Relaxed surfaces of GeMn6 (P21/m)

Miller indices refer to the conventional cell with roughly a = 7.2 Å, b = 4.4 Å, c = 7.2 Å, beta = 120.0°. A slab's termination, or an adsorbate's site, needn't be the most stable one. Unless it was free, the lattice is the bulk crystal's, which may come from another functional.

A (10-1) slab with H added as an adsorbate (8 Ge, 1 H and 48 Mn atoms, net moment 4.7 μB), relaxed in RPBE with the first 28 atoms held:
57
Lattice="4.3086 6.8648 0 -4.3086 6.8648 0 0 0 25.9253" pbc="T T F"
Ge -1.077 1.856 5.959
Ge -1.077 8.721 5.959
Mn -3.231 7.288 6.339
Mn 1.077 7.288 6.339
Mn -1.077 4.357 6.826
Mn -1.077 11.222 6.826
Mn 1.077 2.913 7.134
Mn 1.077 9.778 7.134
Mn -1.077 6.738 7.656
Mn 3.231 6.738 7.656
Mn -3.231 5.385 8.135
Mn 1.077 5.385 8.135
Mn -1.077 2.388 8.495
Mn -1.077 9.253 8.495
Mn -3.231 7.813 8.91
Mn 1.077 7.813 8.91
Mn -1.077 4.814 9.377
Mn -1.077 11.679 9.377
Mn 1.077 3.456 9.688
Mn 1.077 10.321 9.688
Mn -1.077 7.349 10.16
Mn 3.231 7.349 10.16
Mn -3.231 5.902 10.612
Mn 1.077 5.902 10.612
Mn -1.077 2.894 11.011
Mn -1.077 9.759 11.011
Ge -3.231 8.361 11.482
Ge 1.077 8.361 11.482
Ge -1.077 5.299 11.941
Ge 3.231 5.293 11.939
Mn 1.083 3.9 12.409
Mn 1.072 10.765 12.408
Mn 3.231 7.743 12.819
Mn -1.076 7.758 12.839
Mn -3.234 6.309 13.256
Mn 1.08 6.308 13.257
Mn -1.077 3.338 13.72
Mn -1.077 10.193 13.745
Mn 1.09 8.845 14.049
Mn 1.067 1.98 14.05
Mn -1.077 5.845 14.512
Mn 3.233 5.83 14.518
Mn 1.074 4.41 14.923
Mn 1.082 11.275 14.921
Mn -1.074 8.253 15.317
Mn 3.23 8.276 15.29
Mn -3.242 6.916 15.74
Mn 1.089 6.913 15.739
Mn -1.077 3.849 16.278
Mn -1.077 10.819 16.292
Mn 1.089 2.457 16.576
Mn 1.063 9.322 16.573
H -1.042 9.121 16.904
Mn -1.077 6.325 17.046
Mn 3.232 6.401 17.082
Ge 1.083 4.944 17.456
Ge 1.073 11.81 17.454

A (10-1) slab with H added as an adsorbate (8 Ge, 1 H and 48 Mn atoms, net moment 4.6 μB), relaxed in RPBE with the first 28 atoms held:
57
Lattice="4.3086 6.8648 0 -4.3086 6.8648 0 0 0 25.9253" pbc="T T F"
Ge -1.077 1.856 5.959
Ge -1.077 8.721 5.959
Mn -3.231 7.288 6.339
Mn 1.077 7.288 6.339
Mn -1.077 4.357 6.826
Mn -1.077 11.222 6.826
Mn 1.077 2.913 7.134
Mn 1.077 9.778 7.134
Mn -1.077 6.738 7.656
Mn 3.231 6.738 7.656
Mn -3.231 5.385 8.135
Mn 1.077 5.385 8.135
Mn -1.077 2.388 8.495
Mn -1.077 9.253 8.495
Mn -3.231 7.813 8.91
Mn 1.077 7.813 8.91
Mn -1.077 4.814 9.377
Mn -1.077 11.679 9.377
Mn 1.077 3.456 9.688
Mn 1.077 10.321 9.688
Mn -1.077 7.349 10.16
Mn 3.231 7.349 10.16
Mn -3.231 5.902 10.612
Mn 1.077 5.902 10.612
Mn -1.077 2.894 11.011
Mn -1.077 9.759 11.011
Ge -3.231 8.361 11.482
Ge 1.077 8.361 11.482
Ge -1.077 5.293 11.944
Ge 3.233 5.293 11.94
Mn 1.08 3.896 12.411
Mn 1.073 10.756 12.414
Mn -1.075 7.756 12.826
Mn 3.228 7.758 12.806
Mn -3.23 6.307 13.265
Mn 1.084 6.312 13.255
Mn -1.081 3.333 13.735
Mn -1.079 10.182 13.748
Mn 1.069 1.96 14.052
Mn 1.065 8.823 14.062
Mn -1.07 5.842 14.51
Mn 3.244 5.851 14.504
Mn 1.083 4.419 14.913
Mn 1.078 11.276 14.922
Mn -1.08 8.25 15.346
Mn 3.232 8.259 15.27
Mn -3.234 6.905 15.776
Mn 1.101 6.909 15.756
Mn -1.069 3.861 16.27
Mn -1.066 10.754 16.292
Mn 1.035 2.484 16.539
Mn 1.106 9.3 16.572
H -2.072 7.883 16.837
Mn -1.038 6.281 17.063
Mn 3.235 6.364 17.08
Ge 1.088 4.926 17.469
Ge 1.094 11.784 17.462

A (10-1) slab with N added as an adsorbate (8 Ge, 48 Mn and 1 N atoms, net moment 3.2 μB), relaxed in RPBE with the first 28 atoms held:
57
Lattice="4.3086 6.8648 0 -4.3086 6.8648 0 0 0 25.9253" pbc="T T F"
Ge -1.077 1.856 5.959
Ge -1.077 8.721 5.959
Mn -3.231 7.288 6.339
Mn 1.077 7.288 6.339
Mn -1.077 4.357 6.826
Mn -1.077 11.222 6.826
Mn 1.077 2.913 7.134
Mn 1.077 9.778 7.134
Mn -1.077 6.738 7.656
Mn 3.231 6.738 7.656
Mn -3.231 5.385 8.135
Mn 1.077 5.385 8.135
Mn -1.077 2.388 8.495
Mn -1.077 9.253 8.495
Mn -3.231 7.813 8.91
Mn 1.077 7.813 8.91
Mn -1.077 4.814 9.377
Mn -1.077 11.679 9.377
Mn 1.077 3.456 9.688
Mn 1.077 10.321 9.688
Mn -1.077 7.349 10.16
Mn 3.231 7.349 10.16
Mn -3.231 5.902 10.612
Mn 1.077 5.902 10.612
Mn -1.077 2.894 11.011
Mn -1.077 9.759 11.011
Ge -3.231 8.361 11.482
Ge 1.077 8.361 11.482
Ge 3.23 5.289 11.94
Ge -1.078 5.288 11.95
Mn 1.086 3.894 12.4
Mn 1.068 10.762 12.406
Mn -1.073 7.759 12.837
Mn 3.229 7.756 12.802
Mn 1.072 6.312 13.232
Mn -3.236 6.321 13.258
Mn -1.084 3.326 13.737
Mn -1.073 10.159 13.765
Mn 1.089 8.833 14.042
Mn 1.054 1.984 14.058
Mn -1.095 5.828 14.519
Mn 3.231 5.842 14.484
Mn 1.071 4.425 14.89
Mn 1.074 11.281 14.912
Mn 3.236 8.238 15.282
Mn -1.058 8.195 15.367
Mn 1.074 6.901 15.716
Mn -3.317 6.882 15.811
Mn -1.081 3.828 16.254
Mn -1.074 10.782 16.259
Mn 1.097 2.49 16.535
Mn 1.102 9.299 16.51
N -2.128 7.875 16.889
Mn -1.092 6.311 17.092
Mn 3.183 6.315 17.061
Ge 1.027 4.915 17.435
Ge 1.073 11.719 17.464

A (10-1) slab (8 Ge and 48 Mn atoms, net moment 4.4 μB), relaxed in RPBE with the first 28 atoms held:
56
Lattice="4.3086 6.8648 0 -4.3086 6.8648 0 0 0 25.9253" pbc="T T F"
Ge -1.077 1.856 5.959
Ge -1.077 8.721 5.959
Mn -3.231 7.288 6.339
Mn 1.077 7.288 6.339
Mn -1.077 4.357 6.826
Mn -1.077 11.222 6.826
Mn 1.077 2.913 7.134
Mn 1.077 9.778 7.134
Mn -1.077 6.738 7.656
Mn 3.231 6.738 7.656
Mn -3.231 5.385 8.135
Mn 1.077 5.385 8.135
Mn -1.077 2.388 8.495
Mn -1.077 9.253 8.495
Mn -3.231 7.813 8.91
Mn 1.077 7.813 8.91
Mn -1.077 4.814 9.377
Mn -1.077 11.679 9.377
Mn 1.077 3.456 9.688
Mn 1.077 10.321 9.688
Mn -1.077 7.349 10.16
Mn 3.231 7.349 10.16
Mn -3.231 5.902 10.612
Mn 1.077 5.902 10.612
Mn -1.077 2.894 11.011
Mn -1.077 9.759 11.011
Ge -3.231 8.361 11.482
Ge 1.077 8.361 11.482
Ge -1.077 5.295 11.945
Ge 3.231 5.292 11.944
Mn 1.076 3.896 12.414
Mn 1.077 10.762 12.414
Mn -1.077 7.756 12.813
Mn 3.231 7.755 12.813
Mn -3.231 6.306 13.267
Mn 1.077 6.306 13.266
Mn -1.077 3.341 13.738
Mn -1.077 10.203 13.738
Mn 1.077 1.981 14.058
Mn 1.076 8.846 14.056
Mn -1.077 5.846 14.515
Mn 3.231 5.848 14.513
Mn 1.077 4.409 14.93
Mn 1.076 11.274 14.932
Mn -1.078 8.272 15.295
Mn 3.23 8.273 15.294
Mn -3.231 6.92 15.772
Mn 1.077 6.92 15.77
Mn -1.079 3.882 16.288
Mn -1.078 10.747 16.289
Mn 1.076 2.438 16.609
Mn 1.076 9.301 16.609
Mn -1.077 6.371 17.087
Mn 3.231 6.373 17.087
Ge 1.077 4.937 17.469
Ge 1.076 11.801 17.47
